Relaxed surfaces of Nb5Si3 (I4/mcm)

Miller indices refer to the conventional cell with roughly a = 6.6 Å, c = 11.9 Å. A slab's termination, or an adsorbate's site, needn't be the most stable one. Unless it was free, the lattice is the bulk crystal's, which may come from another functional.

A (213) slab (100 Nb and 60 Si atoms), relaxed in r2SCAN:
160
Lattice="14.7269 0 0 -2.9454 14.8072 0 0 0 26.5973" pbc="T T F"
Nb 11.771 14.514 7.576
Si 6.999 0.673 8.098
Si 10.604 0.664 8.147
Si 5.521 8.08 8.099
Si 8.834 4.148 8.165
Si 9.181 8.067 8.152
Si 7.376 11.563 8.157
Nb 4.513 5.726 8.36
Nb 3.051 13.116 8.351
Si 1.874 1.157 8.493
Nb -0.046 2.969 8.469
Nb -1.499 10.473 8.479
Nb 4.452 0.742 8.607
Si 12.888 1.15 8.558
Nb 1.061 5.936 8.624
Nb 2.955 8.158 8.589
Si 0.362 8.502 8.614
Si 11.469 8.544 8.602
Nb -0.51 13.355 8.638
Nb 6.411 3.274 8.745
Nb 4.942 10.674 8.737
Nb 9.24 13.415 8.732
Nb 10.67 5.994 8.768
Nb 9.794 10.584 8.844
Nb 11.246 3.19 8.851
Nb 7.378 6.323 8.893
Nb 5.89 13.72 8.899
Si 13.199 5.026 9.132
Nb 2.905 3.57 9.216
Nb 1.44 10.934 9.221
Si 11.707 12.451 9.177
Nb 8.819 1.817 9.638
Nb 7.357 9.228 9.613
Nb 14.708 0.054 10.327
Nb 13.204 7.456 10.253
Si 2.958 5.927 10.441
Si 1.48 13.32 10.414
Si 1.11 2.401 10.634
Si 4.757 2.394 10.555
Si -0.373 9.802 10.641
Si 3.289 9.796 10.561
Nb 6.394 0.349 10.763
Nb 11.312 0.372 10.783
Nb 8.822 4.697 10.755
Nb 4.926 7.753 10.766
Nb 9.837 7.764 10.774
Nb 7.354 12.105 10.753
Nb 13.244 2.645 10.872
Nb 11.773 10.047 10.892
Nb 3.948 12.351 11.049
Nb 5.413 4.945 11.055
Nb 0.489 4.972 11.063
Nb -0.99 12.374 11.1
Nb 2.929 0.618 11.158
Si 10.651 2.831 11.241
Si 7.027 2.857 11.226
Nb 1.459 8.026 11.164
Si 9.178 10.234 11.233
Si 5.56 10.26 11.217
Nb 11.769 5.247 11.471
Si 7.369 6.818 11.536
Nb 10.296 12.642 11.496
Si 5.901 14.227 11.534
Nb 2.946 3.488 12.111
Nb 1.471 10.9 12.111
Si 13.262 0.266 12.705
Si 11.799 7.67 12.684
Nb 8.817 1.82 12.767
Nb 7.345 9.223 12.763
Si 13.585 4.166 12.972
Si 12.12 11.567 13
Nb 1.471 13.803 13.039
Nb 0.499 2.093 13.137
Nb 5.392 2.08 13.141
Si 9.938 4.201 13.055
Nb 2.94 6.403 13.052
Nb 3.917 9.483 13.143
Si 8.462 11.602 13.054
Nb -0.973 9.498 13.153
Nb 7.362 4.398 13.301
Nb 5.892 11.794 13.296
Nb -0.5 6.694 13.444
Si 4.792 4.59 13.543
Nb 9.337 6.709 13.454
Nb 10.314 9.789 13.545
Si 3.317 11.991 13.543
Nb -1.972 14.099 13.461
Nb 7.863 14.112 13.456
Nb 11.783 2.389 13.558
Si 1.135 4.625 13.598
Si -0.331 12.026 13.625
Nb 5.909 6.969 13.835
Nb 4.437 14.372 13.831
Si 2.938 1.118 13.893
Si 1.456 8.522 13.913
Nb 11.783 5.291 14.486
Nb 10.308 12.704 14.486
Si 7.353 1.965 15.063
Nb 2.958 3.55 15.101
Si 5.886 9.374 15.062
Nb 1.485 10.944 15.126
Nb 13.27 0.767 15.439
Si 7.694 5.932 15.38
Si 4.076 5.958 15.364
Nb 11.795 8.165 15.433
Si 6.227 13.334 15.371
Si 2.603 13.361 15.357
Nb -0.483 3.818 15.497
Nb 9.306 3.841 15.548
Nb -1.962 11.22 15.534
Nb 7.842 11.247 15.542
Nb 1.482 6.145 15.705
Nb 0.01 13.547 15.725
Nb 4.888 1.013 15.815
Nb 9.806 1.036 15.834
Nb 5.9 4.087 15.844
Nb 3.418 8.428 15.823
Nb 8.329 8.438 15.831
Nb 4.432 11.495 15.842
Si -1.1 6.39 15.956
Si 9.965 6.396 16.036
Si -2.583 13.791 15.964
Si 8.498 13.798 16.042
Si 11.774 2.872 16.184
Si 10.296 10.264 16.156
Nb 1.492 1.33 16.27
Nb 0.05 8.736 16.344
Nb 5.897 6.963 16.984
Nb 4.436 14.375 16.959
Si 1.547 3.741 17.421
Nb 11.814 5.258 17.376
Nb 10.349 12.622 17.382
Si 0.055 11.166 17.466
Nb 7.364 2.472 17.699
Nb 5.876 9.869 17.704
Nb 2.009 13.002 17.746
Nb 3.46 5.608 17.753
Nb 2.585 10.198 17.829
Nb 4.014 2.777 17.866
Nb 8.313 5.517 17.86
Nb 6.844 12.918 17.852
Si 3.312 0.235 18.039
Nb 11.748 0.643 17.99
Nb 13.764 2.836 17.96
Si 1.785 7.648 17.996
Si 12.892 7.69 17.984
Nb 10.299 8.034 18.008
Nb 12.193 10.256 17.973
Si 14.326 0.228 18.105
Nb 0.027 5.719 18.118
Nb -1.427 13.223 18.129
Nb 10.203 3.076 18.247
Nb 8.742 10.466 18.238
Si 5.596 0.72 18.45
Si 5.878 4.629 18.44
Si 4.073 8.124 18.445
Si 4.42 12.044 18.432
Si 9.201 0.712 18.5
Si 7.734 8.112 18.499
Nb 1.484 1.678 19.021

A (211) slab (80 Nb and 48 Si atoms), relaxed in r2SCAN:
128
Lattice="11.989 0 0 1.3484 15.037 0 0 0 26.2154" pbc="T T F"
Si 10.801 6.922 7.649
Si 2.041 8.87 7.636
Nb 4.432 9.84 7.569
Si 1.292 1.353 7.725
Si 11.471 14.403 7.672
Nb 10.751 1.834 8.079
Nb 11.446 9.429 8.111
Si 5.89 7.58 8.153
Si 6.568 14.974 8.211
Nb 8.521 7.805 8.547
Nb 4.827 13.022 8.547
Nb 7.822 0.251 8.555
Nb 3.957 5.726 8.584
Nb 7.235 5.178 8.774
Nb 7.843 12.622 8.779
Nb 1.163 6.591 8.87
Nb 1.858 14.087 8.854
Nb 1.148 3.715 9.006
Nb 1.909 11.192 8.995
Nb 10.302 4.895 9.235
Nb 10.978 12.394 9.25
Si 8.64 2.698 9.373
Nb 6.633 9.852 9.406
Si 9.308 10.204 9.432
Nb 6.01 2.201 9.508
Si 3.581 3.277 9.577
Nb 2.995 0.735 9.729
Nb 3.685 8.286 9.743
Si 0.444 1.401 9.927
Si 1.144 8.935 9.922
Si 4.257 10.82 9.861
Nb 10.169 0.153 10.249
Nb 10.851 7.704 10.238
Si 5.422 4.585 10.488
Si 8.618 6.366 10.563
Si 6.125 12.121 10.615
Si 9.284 13.859 10.57
Nb 6.075 7.091 10.809
Nb 6.752 14.613 10.847
Si 12.324 5.215 11.003
Si 13.007 12.721 10.986
Nb 3.056 5.447 11.214
Nb 10.771 2.956 11.259
Nb 11.457 10.477 11.274
Nb 3.729 12.995 11.266
Nb 1.821 2.754 11.638
Nb 7.784 4.131 11.569
Nb 8.469 11.646 11.603
Nb 7.796 1.278 11.722
Nb 8.463 8.791 11.726
Nb 2.477 10.275 11.698
Nb 0.576 0.007 12.094
Nb 4.759 2.535 12.056
Nb 1.253 7.539 12.091
Nb 5.448 10.05 12.118
Si 3.291 0.269 12.414
Si 3.957 7.764 12.408
Nb 10.217 5.846 12.559
Nb 10.9 13.364 12.566
Si 10.147 0.857 12.749
Si 10.834 8.377 12.731
Si 7.685 6.495 12.761
Si 8.371 14.02 12.793
Nb 5.425 5.276 13.075
Nb 6.104 12.808 13.141
Si 3.157 4.064 13.423
Si 12.022 2.19 13.466
Si 12.684 9.707 13.484
Si 3.843 11.589 13.455
Nb 0.628 4.719 13.649
Nb 1.312 12.238 13.657
Si 6.889 2.778 13.802
Si 7.571 10.32 13.807
Nb 9.604 3.04 14.121
Nb 6.08 8.034 14.097
Nb 10.275 10.545 14.125
Nb 5.421 0.512 14.16
Nb 2.384 1.769 14.493
Nb 9.052 7.808 14.518
Nb 3.065 9.293 14.49
Nb 8.359 0.293 14.577
Nb 3.059 6.438 14.613
Nb 3.745 13.953 14.646
Nb 7.8 5.089 14.95
Nb 12.06 7.607 14.941
Nb 11.398 0.09 14.956
Nb 8.473 12.637 15.001
Si 10.51 5.363 15.229
Si 11.193 12.869 15.212
Nb 4.777 3.471 15.369
Nb 5.454 10.993 15.406
Si 2.245 4.224 15.645
Si 5.403 5.963 15.6
Si 2.91 11.718 15.653
Si 6.106 13.499 15.727
Nb 12 2.894 15.967
Nb 12.667 10.38 15.978
Si 9.736 1.646 16.288
Si 10.385 9.149 16.293
Si 7.271 7.263 16.354
Nb 7.185 2.312 16.486
Nb 7.843 9.798 16.473
Si 7.948 14.807 16.638
Nb 4.17 0.846 16.708
Si 1.54 0.349 16.842
Si 2.22 7.88 16.784
Nb 4.895 8.231 16.809
Nb 0.55 5.69 16.965
Nb 1.227 13.189 16.98
Nb 9.619 6.891 17.221
Nb 10.381 14.369 17.209
Nb 10.365 11.493 17.346
Nb 9.67 3.997 17.361
Nb 3.685 5.462 17.437
Nb 4.293 12.906 17.441
Nb 7.572 12.357 17.631
Nb 2.358 2.796 17.661
Nb 6.701 5.062 17.669
Nb 3.007 10.279 17.668
Si 4.96 3.109 18.004
Nb 11.418 1.213 18.136
Nb 12.071 8.655 18.104
Si 5.639 10.504 18.062
Si 8.888 1.694 18.49
Si 12.047 3.681 18.543
Nb 7.096 8.243 18.646
Si 9.487 9.214 18.579
Si 12.716 11.162 18.566
